Relaxed structures: P4/nmm NdSF(001) on R-3m RbLaSe2(10-11)

9 cells of NdSF(001) on 4 of RbLaSe2(10-11), with [120] along [1-210]; the film is strained by +3.9% and −1.8% in the plane and −1.0% along its normal. The learned potential PET-MAD placed the film on the substrate, for up to three pairs of terminations. DFT then relaxed up to 6 Å on each side of the interface, with the rest of the substrate held and the rest of the film rigid, and the same atoms of each slab alone.

The interface (54 F, 20 La, 54 Nd, 20 Rb, 54 S and 40 Se atoms), relaxed in r2SCAN+rVV10:
242
Lattice="-8.8856 0 0 4.4428 -15.9795 0 0 0 53.76" pbc="T T F"
Rb -0.035 -10.835 7.031
Rb -2.257 -2.845 7.031
Se -2.178 -8.46 7.921
Se -4.399 -0.47 7.921
Se 2.178 -8.526 7.957
Se -0.044 -0.536 7.957
La -2.24 -15.032 9.036
La -4.462 -7.043 9.036
La 2.239 -14.935 9.08
La 0.017 -6.945 9.08
Se -4.414 -13.087 9.929
Se -0.029 -13.024 9.881
Se -6.636 -5.097 9.929
Se -2.25 -5.034 9.881
Rb 2.268 -10.557 10.74
Rb -2.265 -10.537 10.723
Rb 0.047 -2.567 10.74
Rb -4.487 -2.547 10.723
Se -4.434 -8.017 11.777
Se -0.008 -8.017 11.781
Se -6.655 -0.028 11.777
Se -2.23 -0.027 11.781
La -4.443 -14.146 12.713
La 0 -14.146 12.713
La -6.664 -6.157 12.713
La -2.221 -6.157 12.713
Se -2.221 -12.347 13.72
Se 2.221 -12.347 13.72
Se -4.443 -4.357 13.72
Se 0 -4.357 13.72
Rb -4.443 -9.843 14.612
Rb 0 -9.843 14.612
Rb -6.664 -1.853 14.612
Rb -2.221 -1.853 14.612
Se -4.443 -15.328 15.504
Se 0 -15.328 15.504
Se -6.664 -7.338 15.504
Se -2.221 -7.338 15.504
La -2.221 -13.529 16.511
La 2.221 -13.529 16.511
La -4.443 -5.539 16.511
La 0 -5.539 16.511
Se -4.443 -11.729 17.517
Se 0 -11.729 17.517
Se -6.664 -3.74 17.517
Se -2.221 -3.74 17.517
Rb -2.221 -9.225 18.41
Rb 2.221 -9.225 18.41
Rb -4.443 -1.235 18.41
Rb 0 -1.235 18.41
Se -2.221 -14.711 19.302
Se 2.221 -14.711 19.302
Se -4.443 -6.721 19.302
Se 0 -6.721 19.302
La -4.421 -12.923 20.329
La 0.058 -12.936 20.319
La -6.73 -4.927 20.316
La -2.262 -4.911 20.29
Se -2.159 -11.1 21.275
Se -0.085 -3.133 21.318
Se 2.272 -11.126 21.363
Se -4.498 -3.112 21.351
Rb -6.725 -0.585 22.138
Rb 0.02 -8.653 22.179
Rb -4.559 -8.547 22.165
Rb -2.084 -0.614 22.467
Se -2.388 -6.111 22.974
Se 0.2 -14.005 23.119
Se -6.93 -6.169 23.12
Se -4.276 -13.995 23.189
La -2.032 -12.162 23.992
La -4.741 -4.399 24.001
La -0.212 -4.294 24.135
La 2.541 -12.085 24.218
Se -6.969 -2.574 24.76
Se -4.098 -10.303 24.909
Se 0.246 -10.714 25.325
Rb -1.679 -8.044 25.421
Se -2.616 -3.05 25.396
Rb -4.718 -0.296 25.459
S -5.483 -11.886 27.647
S -3.915 -6.428 27.588
S -0.309 -4.762 27.574
S -3.381 -15.292 27.739
S -0.06 -13.629 27.726
S 1.435 -8.105 27.711
S -5.8 -2.81 27.926
S -2.482 -0.897 27.888
S -2.025 -9.928 27.97
Nd 0.711 -10.86 28.366
Nd -3.103 -3.699 28.367
Nd -4.724 -9.104 28.505
Nd 0.327 -1.963 28.549
Nd -2.709 -12.655 28.73
Nd -6.588 -5.531 28.688
Nd 2.721 -14.382 28.782
Nd -1.183 -7.283 28.862
Nd -5.16 -0.188 28.94
F 2.483 -9.974 30.08
F -1.399 -2.893 30.054
F -4.413 -13.506 30.224
F 1.73 -12.622 30.231
F -0.947 -11.757 30.169
F -3.763 -10.877 30.218
F -3.031 -8.138 30.204
F -5.648 -7.305 30.19
F 0.552 -6.37 30.239
F -2.161 -5.494 30.176
F -4.847 -4.683 30.179
F -7.647 -3.755 30.206
F -6.967 -1.097 30.242
F 1.001 -15.216 30.316
F -1.741 -14.377 30.293
F -0.207 -9.043 30.268
F -4.122 -1.955 30.312
F -0.682 -0.189 30.261
Nd -1.971 -9.962 31.728
Nd -5.882 -2.882 31.747
Nd -3.451 -15.286 31.821
Nd 0.017 -13.468 31.802
Nd -5.447 -11.711 31.762
Nd 1.529 -8.203 31.758
Nd -3.931 -6.391 31.755
Nd -0.476 -4.605 31.773
Nd -2.416 -1.093 31.774
S 2.735 -14.392 32.602
S -2.695 -12.617 32.602
S 0.76 -10.841 32.602
S -4.67 -9.066 32.602
S -1.214 -7.29 32.602
S -6.645 -5.515 32.602
S -3.189 -3.739 32.602
S 0.267 -1.964 32.602
S -5.164 -0.188 32.602
S -3.435 -15.28 34.655
S 0.02 -13.504 34.655
S -5.41 -11.729 34.655
S -1.954 -9.953 34.655
S 1.501 -8.178 34.655
S -3.929 -6.402 34.655
S -0.473 -4.627 34.655
S -5.904 -2.851 34.655
S -2.448 -1.076 34.655
Nd 2.734 -14.391 35.485
Nd -2.696 -12.616 35.485
Nd 0.76 -10.84 35.485
Nd -4.67 -9.065 35.485
Nd -1.215 -7.289 35.485
Nd -6.645 -5.514 35.485
Nd -3.189 -3.738 35.485
Nd 0.266 -1.963 35.485
Nd -5.164 -0.187 35.485
F 1.007 -15.28 37.04
F -1.708 -14.392 37.047
F -4.423 -13.504 37.04
F 1.748 -12.616 37.047
F -0.968 -11.729 37.04
F -3.682 -10.841 37.047
F 2.488 -9.953 37.04
F -0.227 -9.065 37.047
F -2.942 -8.178 37.04
F -5.657 -7.29 37.047
F 0.513 -6.402 37.04
F -2.202 -5.514 37.047
F -4.917 -4.627 37.04
F -7.632 -3.739 37.047
F -1.462 -2.851 37.04
F -4.176 -1.963 37.047
F -6.892 -1.076 37.04
F -0.721 -0.188 37.047
Nd -3.436 -15.28 38.6
Nd 0.02 -13.505 38.6
Nd -5.41 -11.729 38.6
Nd -1.955 -9.954 38.6
Nd 1.501 -8.178 38.6
Nd -3.929 -6.403 38.6
Nd -0.474 -4.627 38.6
Nd -5.904 -2.852 38.6
Nd -2.448 -1.076 38.6
S 2.735 -14.392 39.43
S -2.695 -12.617 39.43
S 0.76 -10.841 39.43
S -4.67 -9.066 39.43
S -1.214 -7.29 39.43
S -6.645 -5.515 39.43
S -3.189 -3.739 39.43
S 0.267 -1.964 39.43
S -5.164 -0.188 39.43
S -3.435 -15.28 41.483
S 0.02 -13.504 41.483
S -5.41 -11.729 41.483
S -1.954 -9.953 41.483
S 1.501 -8.178 41.483
S -3.929 -6.402 41.483
S -0.473 -4.627 41.483
S -5.904 -2.851 41.483
S -2.448 -1.076 41.483
Nd 2.732 -14.389 42.356
Nd -2.698 -12.613 42.356
Nd 0.757 -10.838 42.356
Nd -4.673 -9.062 42.356
Nd -1.217 -7.287 42.356
Nd -6.647 -5.511 42.356
Nd -3.192 -3.736 42.356
Nd 0.264 -1.96 42.356
Nd -5.167 -0.185 42.356
F 1.009 -15.278 43.973
F -1.702 -14.394 43.999
F -4.421 -13.503 43.973
F 1.754 -12.619 43.999
F -0.966 -11.727 43.973
F -3.676 -10.843 43.999
F 2.49 -9.952 43.973
F -0.221 -9.068 43.999
F -2.941 -8.176 43.973
F -5.651 -7.292 43.999
F 0.515 -6.401 43.973
F -2.196 -5.516 43.999
F -4.915 -4.625 43.973
F -7.626 -3.741 43.999
F -1.46 -2.85 43.973
F -4.17 -1.966 43.999
F -6.89 -1.074 43.973
F -0.715 -0.19 43.999
Nd -3.432 -15.283 45.632
Nd 0.023 -13.507 45.632
Nd -5.407 -11.732 45.632
Nd -1.951 -9.956 45.632
Nd 1.504 -8.181 45.632
Nd -3.926 -6.405 45.632
Nd -0.47 -4.63 45.632
Nd -5.9 -2.854 45.632
Nd -2.445 -1.079 45.632
S 2.739 -14.398 46.563
S -2.691 -12.622 46.563
S 0.764 -10.847 46.563
S -4.666 -9.071 46.563
S -1.21 -7.296 46.563
S -6.64 -5.52 46.563
S -3.185 -3.745 46.563
S 0.271 -1.969 46.563
S -5.16 -0.194 46.563

The strained slab of P4/nmm NdSF(001) alone (54 F, 54 Nd and 54 S atoms), relaxed in r2SCAN+rVV10:
162
Lattice="-8.8856 0 0 4.4428 -15.9795 0 0 0 33.6" pbc="T T F"
S -3.458 -15.291 7.485
S -0.002 -13.515 7.485
S -5.433 -11.739 7.485
S -1.977 -9.964 7.485
S 1.478 -8.189 7.485
S -3.951 -6.413 7.485
S -0.496 -4.638 7.485
S -5.926 -2.862 7.485
S -2.47 -1.087 7.485
Nd 2.713 -14.403 8.402
Nd -2.717 -12.628 8.402
Nd 0.738 -10.852 8.402
Nd -4.692 -9.076 8.402
Nd -1.236 -7.301 8.402
Nd -6.667 -5.525 8.402
Nd -3.211 -3.75 8.402
Nd 0.245 -1.974 8.402
Nd -5.185 -0.199 8.402
F 0.985 -15.291 9.946
F -4.445 -13.515 9.945
F -0.989 -11.74 9.945
F 2.466 -9.964 9.945
F -2.964 -8.189 9.945
F 0.492 -6.413 9.945
F -4.938 -4.638 9.945
F -1.483 -2.862 9.945
F -6.913 -1.087 9.945
F -1.73 -14.403 9.986
F 1.726 -12.628 9.986
F -3.704 -10.852 9.987
F -0.249 -9.076 9.987
F -5.679 -7.301 9.987
F -2.223 -5.526 9.987
F -7.653 -3.75 9.987
F -4.198 -1.974 9.987
F -0.742 -0.199 9.987
Nd -3.457 -15.291 11.523
Nd -0.002 -13.515 11.523
Nd -5.432 -11.74 11.523
Nd -1.977 -9.964 11.523
Nd 1.479 -8.189 11.523
Nd -3.951 -6.413 11.523
Nd -0.495 -4.638 11.523
Nd -5.926 -2.862 11.523
Nd -2.47 -1.087 11.523
S 2.713 -14.403 12.359
S -2.717 -12.627 12.359
S 0.739 -10.852 12.359
S -4.691 -9.076 12.359
S -1.236 -7.301 12.359
S -6.666 -5.525 12.359
S -3.211 -3.75 12.359
S 0.245 -1.974 12.359
S -5.185 -0.199 12.359
S -3.457 -15.29 14.412
S -0.001 -13.514 14.412
S -5.431 -11.739 14.412
S -1.976 -9.963 14.412
S 1.48 -8.188 14.412
S -3.95 -6.412 14.412
S -0.495 -4.637 14.412
S -5.925 -2.861 14.412
S -2.47 -1.086 14.412
Nd 2.713 -14.402 15.242
Nd -2.717 -12.626 15.242
Nd 0.738 -10.851 15.242
Nd -4.692 -9.075 15.242
Nd -1.236 -7.3 15.242
Nd -6.666 -5.524 15.242
Nd -3.211 -3.749 15.242
Nd 0.245 -1.973 15.242
Nd -5.185 -0.198 15.242
F 0.985 -15.29 16.797
F -1.729 -14.402 16.804
F -4.445 -13.515 16.797
F 1.726 -12.627 16.804
F -0.989 -11.739 16.797
F -3.704 -10.851 16.804
F 2.466 -9.964 16.797
F -0.248 -9.076 16.804
F -2.964 -8.188 16.797
F -5.679 -7.3 16.804
F 0.491 -6.413 16.797
F -2.223 -5.525 16.804
F -4.939 -4.637 16.797
F -7.653 -3.749 16.804
F -1.483 -2.861 16.797
F -4.198 -1.974 16.804
F -6.913 -1.086 16.797
F -0.742 -0.198 16.804
Nd -3.457 -15.291 18.357
Nd -0.002 -13.515 18.357
Nd -5.432 -11.74 18.357
Nd -1.976 -9.964 18.357
Nd 1.479 -8.189 18.357
Nd -3.951 -6.413 18.357
Nd -0.495 -4.638 18.357
Nd -5.925 -2.862 18.357
Nd -2.47 -1.087 18.357
S 2.713 -14.403 19.187
S -2.717 -12.627 19.187
S 0.739 -10.852 19.187
S -4.691 -9.076 19.187
S -1.236 -7.301 19.187
S -6.666 -5.525 19.187
S -3.211 -3.75 19.187
S 0.245 -1.974 19.187
S -5.185 -0.199 19.187
S -3.457 -15.29 21.241
S -0.001 -13.514 21.241
S -5.431 -11.739 21.241
S -1.976 -9.963 21.241
S 1.48 -8.188 21.241
S -3.95 -6.412 21.241
S -0.495 -4.637 21.241
S -5.925 -2.861 21.241
S -2.47 -1.086 21.241
Nd 2.71 -14.399 22.113
Nd -2.72 -12.624 22.113
Nd 0.736 -10.848 22.113
Nd -4.694 -9.073 22.113
Nd -1.239 -7.297 22.113
Nd -6.669 -5.522 22.113
Nd -3.213 -3.746 22.113
Nd 0.242 -1.971 22.113
Nd -5.188 -0.195 22.113
F 0.987 -15.289 23.73
F -4.443 -13.513 23.73
F -0.987 -11.738 23.73
F 2.468 -9.962 23.73
F -2.962 -8.187 23.73
F 0.493 -6.411 23.73
F -4.937 -4.636 23.73
F -1.481 -2.86 23.73
F -6.911 -1.085 23.73
F -1.723 -14.405 23.756
F 1.732 -12.629 23.756
F -3.698 -10.853 23.756
F -0.242 -9.078 23.756
F -5.673 -7.302 23.756
F -2.217 -5.527 23.756
F -7.647 -3.751 23.756
F -4.192 -1.976 23.756
F -0.736 -0.2 23.756
Nd -3.453 -15.293 25.389
Nd 0.002 -13.518 25.389
Nd -5.428 -11.742 25.389
Nd -1.972 -9.966 25.389
Nd 1.483 -8.191 25.389
Nd -3.947 -6.415 25.389
Nd -0.492 -4.64 25.389
Nd -5.922 -2.864 25.389
Nd -2.466 -1.089 25.389
S 2.717 -14.408 26.32
S -2.713 -12.633 26.32
S 0.743 -10.857 26.32
S -4.687 -9.082 26.32
S -1.232 -7.306 26.32
S -6.662 -5.531 26.32
S -3.206 -3.755 26.32
S 0.249 -1.98 26.32
S -5.181 -0.204 26.32
